Relaxed structures: AlAs0.5Sb0.5/GaSb on AlAs0.5Sb0.5(110)

Each layer is strained to the substrate's lattice, and an alloy is one quasirandom cell.

Bulk GaSb, strained in its (110) plane (GaSb), relaxed in r2SCAN+rVV10:
{"group": "Imm2", "cell": {"a": 4.183, "b": 4.407, "c": 5.915}, "sites": [["Ga", "2a", 0, 0, 0.0043], ["Sb", "2b", 0, 0.5, 0.2457]]}

A superlattice of the two layers (32 Al, 16 As, 32 Ga and 48 Sb atoms), relaxed in r2SCAN:
128
Lattice="8.3651 0 0 0 11.83 0 0 0 34.356" pbc="T T T"
As 6.293 4.391 1.004
Al 0.004 5.747 0.997
Al 4.181 5.714 0.994
As 2.06 10.363 1.005
Sb 6.291 10.364 1.023
Al 4.063 11.764 1.03
Al 0.107 0.026 1.143
As 2.075 4.392 1.051
Al 6.386 2.929 2.993
Al 2.086 8.945 3.007
As 0.042 1.521 3.129
Sb 4.156 1.512 3.146
Al 1.994 3.034 3.14
Sb 0.043 7.3 3.142
Sb 4.135 7.301 3.094
Al 6.272 8.814 3.139
Al 0.009 0.204 5.247
Sb 6.303 4.352 5.238
Al 4.049 5.754 5.226
Sb 2.056 10.378 5.246
As 2.043 4.331 5.277
Sb 6.316 10.383 5.261
Al 4.18 0.089 5.382
Al 0.116 5.868 5.368
Al 2.079 2.924 7.337
Sb 4.155 7.316 7.342
Al 6.405 8.726 7.32
As 0.029 1.511 7.362
As 4.148 1.519 7.382
Al 6.279 2.832 7.413
As 0.049 7.299 7.375
Al 1.98 8.843 7.416
As 6.312 4.356 9.35
Al 0.009 5.772 9.317
As 2.046 10.386 9.344
Al 4.065 11.806 9.305
Al 0.099 0.079 9.395
As 2.061 4.355 9.368
Al 4.182 5.667 9.398
Sb 6.299 10.369 9.38
Al 2.085 8.958 11.349
As 0.043 1.513 11.436
Al 6.393 2.926 11.351
Sb 4.157 1.5 11.479
Al 1.988 3.028 11.469
Sb 0.04 7.303 11.489
Sb 4.134 7.297 11.478
Al 6.27 8.831 11.516
Al 0.006 0.198 13.557
As 2.038 4.331 13.6
Sb 6.303 4.356 13.58
Al 4.052 5.746 13.616
Sb 2.054 10.383 13.58
Sb 6.317 10.389 13.637
Al 4.181 0.077 13.726
Al 0.107 5.868 13.729
Al 2.083 2.881 15.62
As 0.016 1.502 15.668
As 4.162 1.508 15.722
Al 6.276 2.804 15.715
As 0.027 7.327 15.722
Sb 4.171 7.347 15.704
Al 1.979 8.804 15.704
Al 6.402 8.765 15.71
Ga 0.006 0.111 17.731
Ga 4.175 0.079 17.736
Sb 2.081 4.397 17.811
Sb 6.29 4.399 17.841
Ga 0.007 5.97 17.783
Sb 2.074 10.37 17.828
Sb 6.291 10.369 17.813
Ga 4.182 5.915 17.882
Sb 4.188 1.474 19.988
Sb 8.362 1.473 20.001
Ga 2.087 3.002 20.034
Sb 4.187 7.41 20.036
Sb 8.362 7.407 19.995
Ga 2.089 8.944 20.039
Ga 6.277 8.96 20.033
Ga 6.281 3.014 20.06
Ga 0.002 0.051 22.216
Ga 4.183 0.06 22.208
Sb 2.095 4.446 22.228
Ga 0.001 5.977 22.206
Ga 4.182 5.986 22.239
Sb 2.094 10.354 22.25
Sb 6.273 10.357 22.247
Sb 6.271 4.45 22.251
Sb 0.002 1.489 24.424
Sb 4.181 1.491 24.417
Ga 2.091 3.022 24.44
Sb 0.002 7.396 24.422
Sb 4.181 7.4 24.448
Ga 6.276 8.926 24.446
Ga 6.275 3.019 24.453
Ga 2.09 8.931 24.457
Ga 0.001 0.07 26.64
Ga 4.182 0.064 26.623
Ga 0.002 5.969 26.628
Ga 4.181 5.964 26.642
Sb 6.276 10.368 26.637
Sb 2.09 4.434 26.657
Sb 6.276 4.437 26.664
Sb 2.089 10.365 26.659
Sb 4.185 1.481 28.834
Sb 4.185 7.409 28.83
Sb 8.363 7.406 28.825
Ga 6.275 8.943 28.839
Sb 8.363 1.478 28.863
Ga 2.091 3.007 28.87
Ga 6.274 3.017 28.88
Ga 2.09 8.936 28.869
Ga 4.179 0.069 31.044
Ga 0.007 5.973 31.017
Ga 4.174 5.991 31.028
Ga 0.003 0.055 31.077
Sb 2.095 4.443 31.073
Sb 6.269 4.447 31.09
Sb 2.096 10.348 31.094
Sb 6.269 10.352 31.054
Sb 0.015 7.353 33.242
Ga 6.281 8.877 33.228
Sb 0.017 1.49 33.287
Sb 4.164 1.494 33.252
Ga 6.278 3.019 33.318
Ga 2.087 3.055 33.321
Sb 4.166 7.357 33.261
Ga 2.082 8.941 33.33
